Relaxed structures from a DFT study of gaseous AlH(PH3); name: hydrido(phosphine)aluminium

They can include metastable forms and fragments. An ion may have rearranged or come apart. Learned potentials proposed many of the starting structures.

The neutral form of AlH(PH3) (1 Al, 4 H and 1 P atoms, singlet), relaxed in ωB97X-D3(BJ):
6
pbc="F F F"
Al 0.648 -2.118 0.307
H -0.127 -1.333 1.566
P 0.027 0.365 -0.427
H -1.335 0.68 -0.257
H 0.229 1.072 -1.633
H 0.558 1.334 0.444

The cation of AlH(PH3) (1 Al, 4 H and 1 P atoms, charge +1, doublet), relaxed in ωB97X-D3(BJ):
6
pbc="F F F"
Al 0.135 -1.559 1.091
H -0.562 -0.965 2.375
P 0.114 0.293 -0.576
H -1.165 0.769 -0.903
H 0.686 0.01 -1.824
H 0.792 1.451 -0.163

The anion of AlH(PH3) (1 Al, 4 H and 1 P atoms, charge -1, doublet), relaxed in ωB97X-D3(BJ):
6
pbc="F F F"
Al 0.761 -1.938 -0.235
H 0.124 -1.842 1.333
P -0.045 0.4 -0.242
H -1.412 0.791 -0.074
H 0.15 1.161 -1.421
H 0.421 1.428 0.639
